Relaxed point defects in CdZn3S4 (I-42m)

Each is one defect in a periodic cell, named by the atoms that it adds and removes. Nearby atoms may have rearranged, and its site needn't be the most stable one. Unless it was free, the lattice is the bulk crystal's, which may come from another functional.

One S vacancy (Cd6S23Zn18, charge +2), loosely relaxed in r2SCAN:
47
Lattice="2.758 -8.274 -5.4919 2.758 8.274 -5.4919 8.274 -2.758 5.4919" pbc="T T T"
Zn 5.541 -2.76 -8.303
Zn 8.589 -0.369 -7.893
Zn 5.154 3.074 -7.91
S 4.2 -4.186 -6.982
S 6.796 -1.321 -6.92
S 4.225 1.271 -6.942
Zn 5.83 -5.206 -5.835
Cd 2.777 -2.699 -5.511
Zn 5.555 0.033 -5.465
Zn 11.022 -0.002 -5.463
Cd 8.269 2.748 -5.465
Zn 5.519 5.507 -5.472
Cd 8.265 -2.8 -5.416
S 4.229 -1.269 -4.076
S 9.729 -1.288 -4.054
S 4.234 4.204 -4.068
S 6.748 -4.287 -4.003
S 12.317 -4.2 -4.011
S 6.838 1.296 -4.03
Zn 8.32 -5.556 -2.772
Zn 5.485 -2.71 -2.771
Zn 2.762 0.014 -2.789
Zn 5.558 2.763 -2.769
Zn 8.273 5.484 -2.769
Zn 10.977 -2.741 -2.74
Zn 8.282 -0.002 -2.727
S 9.546 -9.527 -1.464
S 9.541 -4.062 -1.46
S 1.51 -1.482 -1.475
S 6.977 -1.481 -1.471
S 4.09 1.433 -1.476
S 6.984 -6.965 -1.442
S 4.071 -4.051 -1.441
S 9.583 1.467 -1.435
S 6.974 4.066 -1.428
Cd 10.753 5.23 -0.313
Zn 8.26 -2.762 -0.017
Cd 5.572 0.001 -0.014
Cd 11.001 -0.019 0.026
Zn 8.275 2.751 0.003
S 9.571 -6.937 1.402
S 6.98 -4.052 1.435
S 4.09 -1.468 1.415
S 9.555 -1.484 1.445
S 7.002 1.449 1.428
Zn 8.247 -5.519 2.715
Zn 8.292 -0.015 2.711

One S vacancy (Cd6S23Zn18, charge -2), loosely relaxed in r2SCAN:
47
Lattice="2.758 -8.274 -5.4919 2.758 8.274 -5.4919 8.274 -2.758 5.4919" pbc="T T T"
Zn 5.348 2.539 -8.508
Zn 5.487 -2.789 -8.162
S 6.827 -1.175 -7.092
S 4.115 1.293 -6.864
S 4.323 -4.392 -6.827
Cd 8.186 -2.671 -5.599
Zn 5.523 -0.032 -5.551
Cd 2.805 -2.884 -5.513
Zn 5.673 -6.087 -5.096
Cd 2.978 -7.577 -4.786
S 6.833 -4.22 -4.091
S 4.208 -1.325 -4.077
S 9.747 -1.328 -4.087
S 6.835 1.282 -4.083
S 4.226 4.225 -4.067
S 12.393 -4.207 -4.046
Zn 5.703 -7.857 -3.397
Zn 5.477 -2.827 -2.783
Zn 8.305 -0.015 -2.785
Zn 5.543 2.764 -2.788
Zn 8.271 -5.509 -2.75
Zn 11.049 -2.812 -2.75
Zn 2.73 -0.068 -2.699
S 3.94 -4.174 -1.599
S 6.954 -6.984 -1.507
S 6.994 -1.511 -1.5
S 4.132 1.412 -1.533
S 9.598 -9.607 -1.383
S 9.589 -4.097 -1.419
S 9.541 1.483 -1.44
S 6.969 4.057 -1.434
S 1.353 -1.306 -1.288
Cd 5.479 -5.509 -0.089
Zn 2.724 -2.767 -0.114
Zn 8.274 -8.242 -0.038
Zn 8.281 -2.773 -0.003
Cd 5.54 -0.047 -0.018
Zn 8.291 2.803 0.047
Cd 10.973 0.021 0.057
S 6.929 -4.054 1.398
S 4.098 -1.582 1.376
S 6.992 1.439 1.446
S 9.444 -6.862 1.471
S 9.544 -1.489 1.476
Zn 8.257 -5.369 2.832
Zn 5.548 -2.748 2.785
Zn 8.275 -0.014 2.832

One S vacancy (Cd6S23Zn18, charge +1, atomic moments summing to 0.4 μB), loosely relaxed in r2SCAN:
47
Lattice="2.758 -8.274 -5.4919 2.758 8.274 -5.4919 8.274 -2.758 5.4919" pbc="T T T"
Zn 5.499 -2.743 -8.326
Zn 8.482 -0.308 -8.039
Zn 5.207 2.963 -8.046
S 4.188 -4.203 -7.005
S 4.196 1.259 -6.953
S 6.785 -1.328 -6.933
Zn 5.646 -5.378 -5.739
Zn 5.52 0.009 -5.483
Zn 11.03 -0.021 -5.504
Cd 8.265 2.741 -5.486
Cd 8.25 -2.814 -5.446
Cd 3.046 -7.983 -5.255
S 12.406 -4.125 -4.106
S 4.205 -1.301 -4.079
S 9.723 -1.305 -4.07
S 6.821 1.283 -4.051
S 4.23 4.208 -4.068
S 6.725 -4.315 -4.044
Zn 8.286 -5.573 -2.788
Zn 5.472 -2.762 -2.781
Zn 11.003 -2.8 -2.791
Zn 2.724 -0.033 -2.766
Zn 5.547 2.764 -2.774
Zn 8.276 -0.015 -2.745
Zn 11.008 2.816 -2.698
Zn 8.335 5.488 -2.71
S 6.953 -6.993 -1.476
S 4.036 -4.088 -1.468
S 9.53 -4.076 -1.483
S 6.96 -1.498 -1.486
S 4.073 1.424 -1.489
S 9.614 -9.593 -1.389
S 1.443 -1.411 -1.39
S 9.569 1.454 -1.445
S 6.979 4.053 -1.44
Cd 11.027 -5.496 -0.036
Zn 2.741 -2.756 -0.014
Zn 8.262 -2.769 -0.023
Cd 5.563 0.005 -0.02
Cd 11.005 -0.014 0.023
Zn 8.332 2.799 -0.001
S 9.523 -6.917 1.412
S 6.974 -4.069 1.421
S 4.118 -1.502 1.412
S 9.551 -1.484 1.436
S 7.009 1.465 1.405
Zn 8.234 -0.039 2.723

One S vacancy (Cd6S23Zn18, charge -1, atomic moments summing to 0.5 μB), relaxed in r2SCAN:
47
Lattice="2.758 -8.274 -5.4919 2.758 8.274 -5.4919 8.274 -2.758 5.4919" pbc="T T T"
Zn 5.347 2.638 -8.42
Zn 5.506 -2.783 -8.184
S 6.851 -1.18 -7.081
S 4.147 1.283 -6.92
S 4.313 -4.37 -6.832
Cd 8.179 -2.725 -5.576
Cd 2.797 -2.84 -5.528
Zn 5.536 -0.014 -5.548
Zn 5.494 -5.98 -5.198
Cd 3.114 -7.653 -4.875
S 6.775 -4.287 -4.094
S 12.454 -4.155 -4.066
S 4.218 -1.311 -4.087
S 9.715 -1.327 -4.095
S 6.821 1.287 -4.067
S 4.234 4.213 -4.051
Zn 5.527 -8.009 -3.227
Zn 8.278 -5.516 -2.763
Zn 5.479 -2.818 -2.79
Zn 11.04 -2.809 -2.792
Zn 8.287 -0.013 -2.769
Zn 2.736 -0.064 -2.707
Zn 5.52 2.743 -2.745
Zn 8.313 5.539 -2.682
S 3.954 -4.152 -1.576
S 6.919 -6.987 -1.548
S 6.987 -1.519 -1.499
S 4.093 1.399 -1.458
S 9.586 -4.084 -1.447
S 9.559 1.47 -1.441
S 6.972 4.055 -1.431
S 9.645 -9.608 -1.343
S 1.365 -1.329 -1.307
Zn 8.237 -8.272 -0.064
Cd 5.485 -5.511 -0.063
Zn 2.729 -2.759 -0.081
Zn 8.283 -2.773 -0.005
Cd 5.587 -0.033 -0.008
Cd 11.005 0.008 0.036
Zn 8.34 2.829 0.034
S 9.459 -6.896 1.423
S 6.936 -4.048 1.411
S 4.102 -1.526 1.392
S 7.033 1.469 1.444
S 9.562 -1.486 1.463
Zn 8.26 -5.403 2.815
Zn 8.283 -0.011 2.812

One Cd vacancy (Cd5S24Zn18, charge -2), loosely relaxed in r2SCAN:
47
Lattice="2.758 -8.274 -5.4919 2.758 8.274 -5.4919 8.274 -2.758 5.4919" pbc="T T T"
Zn 5.458 -2.701 -8.303
S 4.228 -4.22 -6.961
S 6.812 -1.296 -6.929
S 4.225 1.301 -6.938
Zn 5.439 -5.582 -5.462
Cd 8.284 -2.757 -5.5
Zn 5.514 -0.003 -5.491
Cd 2.762 2.761 -5.486
S 4.133 -6.916 -4.163
S 6.81 -4.233 -4.061
S 12.423 -4.125 -4.13
S 9.743 -1.291 -4.055
S 4.234 4.227 -4.055
S 4.214 -1.304 -4.046
S 6.817 1.301 -4.036
Zn 5.451 -8.223 -2.828
Zn 2.831 -5.59 -2.835
Zn 11.099 -2.81 -2.813
Zn 8.271 -5.534 -2.746
Zn 5.508 -2.783 -2.748
Zn 2.69 -0.069 -2.677
Zn 8.295 0.001 -2.738
Zn 5.508 2.771 -2.725
S 6.969 -6.997 -1.453
S 4.037 -4.065 -1.45
S 9.578 -4.056 -1.453
S 6.969 -1.462 -1.445
S 1.37 -1.377 -1.356
S 4.048 1.454 -1.447
S 9.571 1.47 -1.442
S 6.994 4.056 -1.449
S 9.655 -9.665 -1.343
Zn 8.345 -8.323 -0.054
Zn 2.708 -2.688 -0.059
Cd 11.03 -5.55 0
Cd 5.525 -5.51 -0.009
Zn 8.283 -2.763 0.005
Cd 5.5 0.006 0.027
Zn 8.346 2.829 0.054
S 6.979 -4.056 1.434
S 6.998 1.467 1.439
S 9.564 -6.983 1.464
S 4.055 -1.475 1.457
S 9.571 -1.459 1.452
Zn 8.341 -5.459 2.803
Zn 5.583 -2.689 2.802
Zn 8.202 -0.063 2.825

One Cd vacancy (Cd5S24Zn18, charge -1, atomic moments summing to 0.7 μB), relaxed in r2SCAN:
47
Lattice="2.758 -8.274 -5.4919 2.758 8.274 -5.4919 8.274 -2.758 5.4919" pbc="T T T"
Zn 5.463 -2.684 -8.311
S 4.244 -4.203 -6.959
S 6.811 -1.295 -6.931
S 4.228 1.297 -6.943
Zn 5.443 -5.572 -5.452
Cd 8.272 -2.764 -5.497
Zn 11.081 -0.052 -5.484
Zn 5.509 -0.003 -5.491
Cd 2.766 2.761 -5.5
S 4.126 -6.917 -4.177
S 12.434 -4.109 -4.158
S 6.807 -4.237 -4.047
S 4.215 -1.307 -4.045
S 9.736 -1.308 -4.043
S 6.812 1.298 -4.039
S 4.223 4.222 -4.048
Zn 5.436 -8.22 -2.82
Zn 2.835 -5.596 -2.823
Zn 11.108 -2.819 -2.807
Zn 8.279 -5.533 -2.744
Zn 5.509 -2.779 -2.742
Zn 2.715 -0.041 -2.701
Zn 8.285 -0.002 -2.738
Zn 5.506 2.765 -2.726
S 6.986 -7.016 -1.454
S 9.58 -4.054 -1.454
S 9.617 -9.619 -1.391
S 4.02 -4.05 -1.442
S 6.97 -1.462 -1.443
S 1.4 -1.394 -1.39
S 4.046 1.462 -1.44
S 9.569 1.47 -1.447
S 6.986 4.044 -1.44
Cd 5.516 -5.52 -0.013
Cd 11.033 -5.542 -0.007
Zn 8.282 -2.764 0.001
Zn 2.7 -2.698 -0.008
Cd 5.505 0.01 0.017
Zn 8.351 2.822 0.059
S 6.977 -4.062 1.431
S 9.575 -1.459 1.446
S 7.005 1.458 1.447
S 9.577 -6.982 1.47
S 4.057 -1.465 1.469
Zn 8.321 -5.471 2.794
Zn 5.559 -2.732 2.796
Zn 8.257 -0.04 2.811

One Zn vacancy (Cd6S24Zn17, charge -2), relaxed in r2SCAN:
47
Lattice="2.758 -8.274 -5.4919 2.758 8.274 -5.4919 8.274 -2.758 5.4919" pbc="T T T"
Zn 5.511 -2.763 -8.24
S 4.25 1.28 -6.984
S 4.227 -4.22 -6.922
S 6.814 -1.301 -6.946
Cd 2.83 2.701 -5.572
Cd 8.266 -2.744 -5.487
Zn 5.447 0.015 -5.534
Cd 2.806 -8.212 -5.417
Zn 5.496 -5.578 -5.449
S 12.321 -4.223 -4.051
S 9.745 -1.308 -4.058
S 6.819 1.293 -4.066
S 4.216 4.225 -4.074
S 4.22 -6.778 -4.019
S 6.822 -4.211 -4.046
S 4.229 -1.311 -4.043
Zn 5.48 -8.233 -2.816
Zn 2.755 -0.016 -2.75
Zn 8.298 0.016 -2.769
Zn 5.528 2.768 -2.782
Zn 8.256 -5.519 -2.736
Zn 5.48 -2.791 -2.676
Zn 11.062 -2.747 -2.677
S 6.955 -6.98 -1.456
S 4.016 -4.049 -1.484
S 7.003 -1.444 -1.453
S 4.072 1.473 -1.465
S 9.557 -9.563 -1.417
S 9.568 -4.082 -1.428
S 1.436 -1.441 -1.444
S 9.571 1.468 -1.435
S 6.979 4.056 -1.445
Cd 5.453 -5.458 -0.075
Zn 2.81 -2.773 -0.054
Zn 8.29 -8.184 0.037
Zn 8.279 -2.763 0.004
Cd 5.506 -0.013 -0.004
Zn 8.279 2.751 0.003
Cd 10.984 -5.587 0.09
S 6.964 -4.053 1.434
S 9.572 -1.439 1.448
S 6.973 1.451 1.442
S 9.563 -7.007 1.494
S 4.063 -1.469 1.46
Zn 8.307 -5.544 2.684
Zn 5.538 -2.751 2.75
Zn 8.272 -0.001 2.782

One Zn vacancy (Cd6S24Zn17, charge -1, atomic moments summing to 0.7 μB), relaxed in r2SCAN:
47
Lattice="2.758 -8.274 -5.4919 2.758 8.274 -5.4919 8.274 -2.758 5.4919" pbc="T T T"
Zn 5.513 -2.768 -8.247
S 4.27 1.297 -7.017
S 4.229 -4.22 -6.925
S 6.809 -1.302 -6.946
Cd 2.838 2.691 -5.567
Zn 5.514 -5.556 -5.464
Cd 8.263 -2.752 -5.486
Zn 5.452 0.027 -5.536
Zn 11.028 0.04 -5.451
Cd 2.786 -8.226 -5.427
Cd 2.739 -2.807 -5.424
S 12.323 -4.229 -4.052
S 6.814 1.298 -4.066
S 4.224 4.228 -4.08
S 4.249 -6.799 -4.045
S 6.819 -4.208 -4.036
S 4.235 -1.294 -4.047
S 9.733 -1.319 -4.045
Zn 5.486 -8.247 -2.778
Zn 8.291 0.018 -2.765
Zn 5.521 2.77 -2.778
Zn 8.262 -5.517 -2.738
Zn 5.483 -2.781 -2.678
Zn 11.068 -2.753 -2.675
Zn 2.755 -0.01 -2.749
Zn 8.283 5.514 -2.736
S 4.003 -4.053 -1.516
S 7.005 -1.448 -1.454
S 4.073 1.466 -1.459
S 9.554 -9.567 -1.425
S 6.959 -6.974 -1.441
S 9.566 -4.076 -1.424
S 1.451 -1.445 -1.433
S 9.571 1.459 -1.428
S 6.975 4.054 -1.446
Cd 5.435 -5.452 -0.072
Zn 2.824 -2.781 -0.045
Zn 8.278 -2.76 0.01
Cd 5.517 -0.01 -0.004
Zn 8.275 2.752 0.005
S 6.965 -4.062 1.434
S 9.575 -1.442 1.449
S 6.974 1.456 1.447
S 9.527 -6.97 1.462
S 4.06 -1.462 1.46
Zn 8.284 -5.528 2.741
Zn 8.273 0 2.776

One interstitial S atom (Cd6S25Zn18, charge -2), loosely relaxed in r2SCAN:
49
Lattice="2.758 -8.274 -5.4919 2.758 8.274 -5.4919 8.274 -2.758 5.4919" pbc="T T T"
Zn 5.535 -2.778 -8.285
Zn 8.275 -0.014 -8.231
S 4.26 -4.255 -7.01
S 4.206 1.3 -6.985
S 6.814 -1.324 -6.943
Zn 5.499 -5.583 -5.55
Cd 8.285 -2.822 -5.486
Zn 5.52 0.028 -5.521
Zn 5.551 5.437 -5.418
Cd 8.24 2.85 -5.33
S 4.239 -1.377 -4.18
S 4.21 -6.873 -4.093
S 12.322 -4.261 -4.078
S 6.681 -4.198 -4.114
S 9.752 -1.3 -4.121
S 6.775 1.297 -4.028
S 4.224 4.14 -4.038
S 9.411 -6.409 -3.577
Zn 2.76 -5.54 -2.792
Zn 5.417 -2.801 -2.826
Zn 11.016 -2.768 -2.802
Zn 8.303 0.009 -2.702
Zn 5.495 2.711 -2.679
Zn 8.304 5.476 -2.705
Zn 3.041 -0.233 -2.555
Zn 7.96 -5.21 -2.472
S 9.783 1.637 -1.831
S 6.829 -1.528 -1.622
S 9.594 -9.55 -1.479
S 4.03 -4.109 -1.446
S 9.505 -3.815 -1.361
S 1.543 -1.564 -1.381
S 7.019 3.981 -1.415
S 6.824 -6.945 -1.323
S 4.186 1.376 -1.297
Cd 11.02 -5.461 -0.244
Zn 8.293 -8.241 -0.046
Cd 10.928 -0.002 -0.043
Zn 8.373 -2.364 0.079
Zn 8.2 2.548 0.104
Cd 5.73 0.104 0.259
S 8.366 0.223 0.301
S 9.707 -6.96 1.294
S 7.047 -3.871 1.351
S 4.094 -1.478 1.481
S 9.948 -1.737 1.75
Zn 8.447 -5.384 2.496
Zn 8.328 -0.002 2.597
Cd 8.262 -2.819 5.41

One interstitial S atom (Cd6S25Zn18, charge -1, atomic moments summing to 0.7 μB), loosely relaxed in r2SCAN:
49
Lattice="2.758 -8.274 -5.4919 2.758 8.274 -5.4919 8.274 -2.758 5.4919" pbc="T T T"
Zn 5.538 -2.798 -8.234
Zn 8.296 -0.042 -8.224
Zn 5.536 2.726 -8.213
S 4.321 -4.28 -6.888
S 6.855 -1.353 -6.923
S 4.19 1.319 -6.923
Cd 2.816 -2.792 -5.552
Cd 8.293 -2.949 -5.477
Zn 5.537 -0.002 -5.549
Zn 11.068 -0.036 -5.481
Cd 2.796 8.219 -5.467
Zn 5.61 -5.562 -5.429
Cd 8.267 2.747 -5.427
Zn 5.518 5.473 -5.424
S 8.945 -5.853 -4.502
S 9.747 -1.367 -4.111
S 4.26 -1.329 -4.112
S 6.794 1.265 -4.06
S 4.19 4.167 -4.062
S 4.247 -6.85 -4.027
S 12.348 -4.252 -4.036
S 6.604 -4.082 -3.952
Zn 11.059 -2.763 -2.767
Zn 8.314 -0.018 -2.805
Zn 5.406 -2.683 -2.663
Zn 5.51 2.729 -2.742
Zn 2.926 -0.175 -2.645
Zn 8.068 -5.335 -2.532
S 9.675 1.539 -1.705
S 7.058 4.117 -1.635
S 6.999 -1.475 -1.507
S 9.62 -9.601 -1.429
S 6.963 -7.008 -1.384
S 4.035 -4.081 -1.385
S 9.614 -4.035 -1.413
S 1.497 -1.532 -1.411
S 4.075 1.409 -1.445
Zn 8.329 2.78 -0.092
Zn 8.344 -2.684 -0.026
Cd 10.836 0.035 0.013
Cd 5.685 0.069 0.085
S 8.16 0.62 0.914
S 7.04 -4.014 1.346
S 9.665 -7.011 1.389
S 4.107 -1.412 1.4
S 9.811 -1.771 1.517
Zn 8.387 -5.475 2.597
Zn 5.594 -2.711 2.642
Zn 8.569 -0.28 2.901

One interstitial Cd atom (Cd7S24Zn18, charge +2), loosely relaxed in r2SCAN:
49
Lattice="2.758 -8.274 -5.4919 2.758 8.274 -5.4919 8.274 -2.758 5.4919" pbc="T T T"
Zn 5.54 -2.744 -8.211
Zn 8.267 0.008 -8.2
S 4.26 1.266 -6.982
S 4.255 -4.186 -6.905
S 6.821 -1.291 -6.92
Cd 2.791 -8.254 -5.45
Zn 5.509 -5.493 -5.455
Cd 2.761 -2.758 -5.479
Cd 8.279 -2.741 -5.501
Zn 5.536 -0.001 -5.508
Cd 3.016 2.764 -5.494
S 4.235 -1.284 -4.067
S 9.767 -1.311 -4.07
S 6.79 1.323 -4.062
S 4.257 -6.805 -4.033
S 6.824 -4.189 -4.049
S 12.37 -4.196 -4.006
S 4.257 4.265 -4.014
Zn 8.284 0.009 -2.943
Zn 2.794 -5.517 -2.751
Zn 5.404 -2.841 -2.826
Zn 8.159 -5.439 -2.655
Zn 11.036 -2.752 -2.75
Zn 2.882 -0.06 -2.661
Zn 5.547 2.787 -2.748
S 9.591 -4.066 -1.457
S 6.935 -1.481 -1.48
S 4.043 1.539 -1.461
S 9.62 1.51 -1.47
S 6.981 4.088 -1.461
S 9.571 -9.585 -1.403
S 6.986 -6.983 -1.428
S 4.046 -4.058 -1.42
S 1.493 -1.431 -1.424
Zn 8.287 -8.258 0.007
Cd 5.52 -5.52 -0.005
Zn 8.284 -2.907 0.004
Zn 2.775 -2.75 0.007
Cd 5.284 0.029 0.036
Cd 8.28 0.021 0.004
Zn 8.293 2.965 0.011
S 9.593 -6.986 1.454
S 6.979 -4.076 1.46
S 4.038 -1.488 1.505
S 9.619 -1.478 1.494
S 6.957 1.515 1.485
Zn 8.41 -5.437 2.676
Zn 5.551 -2.748 2.758
Zn 8.281 0.018 2.959

One interstitial Cd atom (Cd7S24Zn18, charge +1, atomic moments summing to 0.6 μB), loosely relaxed in r2SCAN:
49
Lattice="2.758 -8.274 -5.4919 2.758 8.274 -5.4919 8.274 -2.758 5.4919" pbc="T T T"
Zn 5.536 -2.747 -8.222
Zn 8.268 0.016 -8.205
S 4.243 1.27 -6.964
S 4.254 -4.202 -6.923
S 6.82 -1.289 -6.923
Cd 2.79 -8.264 -5.474
Zn 5.516 -5.528 -5.488
Cd 8.274 -2.749 -5.484
Zn 5.529 -0.003 -5.497
Cd 2.931 2.767 -5.491
Cd 8.273 2.776 -5.468
Zn 5.54 5.505 -5.469
S 6.799 -4.218 -4.07
S 4.222 -1.302 -4.082
S 9.761 -1.296 -4.063
S 4.242 -6.804 -4.038
S 12.36 -4.199 -4.021
S 6.792 1.318 -4.05
S 4.252 4.244 -4.013
S 9.668 -6.689 -3.927
Zn 8.275 0.007 -2.874
Zn 2.759 -5.525 -2.755
Zn 5.391 -2.862 -2.839
Zn 11.032 -2.752 -2.748
Zn 5.552 2.786 -2.729
Zn 8.152 -5.422 -2.642
Zn 2.908 -0.072 -2.639
S 9.682 1.58 -1.551
S 6.87 -1.542 -1.548
S 9.573 -9.573 -1.408
S 6.958 -6.969 -1.406
S 4.024 -4.084 -1.428
S 9.569 -4.022 -1.438
S 1.52 -1.447 -1.403
S 4.098 1.506 -1.431
S 6.995 4.089 -1.445
Zn 8.283 -8.248 0.006
Cd 11.033 -5.502 -0.031
Zn 8.281 -2.809 0.004
Cd 8.296 0.025 0.001
Zn 8.298 2.888 0.004
Cd 5.388 0.012 0.06
S 9.61 -6.967 1.424
S 6.992 -4.029 1.435
S 4.045 -1.478 1.504
S 9.687 -1.544 1.569
Zn 8.421 -5.406 2.66
Zn 5.555 -2.744 2.758
Zn 8.289 0.006 2.891

One interstitial Zn atom (Cd6S24Zn19, charge +2), loosely relaxed in r2SCAN:
49
Lattice="2.758 -8.274 -5.4919 2.758 8.274 -5.4919 8.274 -2.758 5.4919" pbc="T T T"
Zn 5.507 -2.763 -8.249
Zn 8.114 0.01 -8.227
Zn 5.512 2.758 -8.233
S 4.24 -4.192 -6.917
S 6.778 -1.312 -6.929
S 4.237 1.301 -6.949
Zn 5.522 -5.51 -5.5
Cd 2.772 -2.747 -5.473
Cd 8.266 -2.744 -5.496
Zn 5.5 0.002 -5.494
Cd 2.793 2.764 -5.496
Cd 8.186 2.831 -5.407
Cd 2.812 8.166 -5.391
Zn 11.038 0.01 -5.341
S 4.205 -6.79 -4.076
S 6.8 -4.213 -4.07
S 4.239 4.263 -4.07
S 12.272 -4.247 -4.032
S 4.227 -1.286 -4.049
S 9.728 -1.319 -4.037
S 6.806 1.278 -4.041
Zn 8.282 -8.277 -2.858
Zn 5.517 -2.748 -2.787
Zn 2.761 0.002 -2.786
Zn 8.285 0 -2.757
Zn 5.499 2.762 -2.795
Zn 8.259 -5.346 -2.723
Zn 11.029 -2.743 -2.713
Zn 11.035 2.74 -2.734
Zn 8.293 5.358 -2.727
S 4.07 -4.041 -1.469
S 7.01 -1.499 -1.491
S 1.462 -1.44 -1.472
S 4.01 1.506 -1.498
S 9.579 -9.573 -1.421
S 6.974 -6.974 -1.433
S 9.589 -4.038 -1.408
S 9.576 1.445 -1.448
S 6.94 4.026 -1.443
Cd 5.512 0.007 -0.284
Zn 2.704 -2.803 -0.097
Zn 8.325 2.79 -0.084
Zn 8.28 -2.741 -0.002
S 7.014 -4.067 1.431
S 9.585 -1.459 1.421
S 9.597 -6.953 1.471
S 4.098 -1.422 1.462
S 6.935 1.429 1.458
Zn 8.443 0.004 2.754

S in place of one Cd atom (Cd5S25Zn18, charge +2), loosely relaxed in r2SCAN:
48
Lattice="2.758 -8.274 -5.4919 2.758 8.274 -5.4919 8.274 -2.758 5.4919" pbc="T T T"
S 5.541 -0.033 -10.877
Zn 5.653 -2.781 -8.208
Zn 8.369 -0.215 -8.141
Zn 5.304 2.842 -8.141
S 4.202 -4.156 -7.004
S 6.806 -1.302 -6.872
S 4.197 1.281 -6.903
Zn 5.534 -5.464 -5.667
Zn 10.963 0.068 -5.49
Cd 8.27 2.756 -5.47
Cd 8.23 -2.839 -5.421
Zn 5.513 0.019 -5.434
Cd 2.731 2.747 -5.426
Zn 5.582 5.464 -5.45
S 3.968 -7.094 -4.23
S 12.511 -4.056 -4.121
S 9.705 -1.285 -4.09
S 6.694 -4.316 -4.039
S 4.193 -1.298 -4.043
S 6.826 1.299 -4.027
S 4.257 4.196 -4.044
Zn 8.275 -5.533 -2.793
Zn 5.48 -2.758 -2.75
Zn 10.964 -2.636 -2.717
Zn 2.754 0.006 -2.743
Zn 8.264 -0.012 -2.742
Zn 5.545 2.741 -2.729
Zn 10.994 2.774 -2.725
S 6.921 -6.965 -1.515
S 4.032 -4.107 -1.481
S 9.573 -4.053 -1.51
S 6.973 -1.491 -1.466
S 6.981 4.096 -1.453
S 9.525 -9.461 -1.432
S 1.509 -1.504 -1.378
S 4.066 1.433 -1.445
S 9.592 1.437 -1.438
Zn 8.306 2.789 -0.107
Cd 11.021 -5.476 -0.018
Zn 8.283 -2.767 -0.023
Cd 5.599 0.031 0.001
S 9.539 -6.927 1.427
S 6.994 -4.052 1.441
S 4.126 -1.472 1.419
S 7.069 1.544 1.412
S 9.548 -1.487 1.469
Zn 8.283 0.014 2.715
Zn 5.568 -2.751 2.759

S in place of one Cd atom (Cd5S25Zn18, charge +1, atomic moments summing to 0.7 μB), loosely relaxed in r2SCAN:
48
Lattice="2.758 -8.274 -5.4919 2.758 8.274 -5.4919 8.274 -2.758 5.4919" pbc="T T T"
S 5.546 -0.058 -10.56
Zn 5.633 -2.807 -8.163
Zn 8.328 -0.145 -8.183
Zn 5.367 2.81 -8.197
S 4.191 -4.205 -6.977
S 6.831 -1.319 -6.858
S 4.196 1.312 -6.882
Zn 5.514 -5.501 -5.614
Zn 5.519 0.012 -5.458
Cd 8.271 2.743 -5.506
Cd 8.252 -2.834 -5.41
Cd 2.738 2.793 -5.436
S 4.216 -1.302 -4.069
S 9.719 -1.288 -4.077
S 4.259 4.243 -4.061
S 4.034 -7.007 -4.004
S 6.714 -4.315 -4.037
S 12.474 -4.068 -3.963
S 6.821 1.308 -4.035
Zn 8.276 -5.544 -2.772
Zn 5.477 -2.76 -2.753
Zn 2.751 -0.007 -2.763
Zn 10.95 -2.635 -2.663
Zn 8.265 -0.003 -2.746
Zn 5.53 2.767 -2.749
S 9.531 -9.526 -1.53
S 6.946 -6.987 -1.499
S 4.04 -4.105 -1.486
S 9.558 -4.062 -1.474
S 1.506 -1.514 -1.53
S 6.968 -1.477 -1.47
S 4.059 1.448 -1.453
S 9.602 1.465 -1.467
S 6.981 4.104 -1.461
Zn 8.262 -8.305 -0.07
Zn 2.775 -2.744 -0.059
Zn 8.318 2.804 -0.119
Cd 11.018 -5.505 0.002
Zn 8.267 -2.755 -0.012
Cd 5.584 0.04 0.005
S 9.531 -6.99 1.387
S 6.967 -4.058 1.401
S 4.075 -1.451 1.38
S 9.563 -1.465 1.438
S 7.075 1.565 1.398
Zn 8.27 -5.495 2.699
Zn 5.536 -2.736 2.703
Zn 8.252 -0.013 2.71

S in place of one Zn atom (Cd6S25Zn17, charge +2), relaxed in r2SCAN:
48
Lattice="2.758 -8.274 -5.4919 2.758 8.274 -5.4919 8.274 -2.758 5.4919" pbc="T T T"
Zn 5.438 -2.817 -8.281
S 6.818 -1.294 -6.962
S 4.238 1.306 -6.965
S 4.214 -4.238 -6.931
Zn 5.519 -5.518 -5.493
S 5.51 0.002 -5.511
Cd 8.322 -2.8 -5.45
S 4.221 -6.818 -4.068
S 12.339 -4.218 -4.062
S 4.222 4.248 -4.065
S 6.818 -4.231 -4.049
S 4.212 -1.318 -4.014
S 9.759 -1.297 -4.044
S 6.797 1.295 -4.032
Zn 5.581 -8.197 -2.803
Zn 2.85 -5.455 -2.812
Zn 10.977 -2.846 -2.792
Zn 8.277 -5.529 -2.744
Zn 5.59 -2.815 -2.699
Zn 8.32 -0.079 -2.685
Zn 2.705 0.07 -2.703
Zn 5.427 2.81 -2.695
Zn 8.275 5.512 -2.745
S 1.467 -1.459 -1.472
S 9.555 1.461 -1.461
S 6.972 4.034 -1.468
S 9.557 -9.575 -1.448
S 6.982 -6.977 -1.429
S 9.558 -4.059 -1.43
S 4.048 -4.027 -1.439
S 6.964 -1.46 -1.427
S 4.056 1.452 -1.427
Zn 8.295 -8.275 -0.006
Cd 10.992 -5.559 -0.034
Cd 5.548 -5.473 -0.042
Zn 8.268 -2.764 0.009
Zn 2.759 -2.712 -0.008
Cd 5.513 0 0.041
Cd 10.986 0.04 0.044
Zn 8.263 2.75 -0.001
S 6.972 -4.058 1.444
S 9.559 -1.458 1.441
S 6.981 1.471 1.446
S 9.572 -6.992 1.47
S 4.04 -1.466 1.47
Zn 8.269 -5.513 2.741
Zn 8.248 -0.005 2.746
Cd 8.273 -2.756 5.463
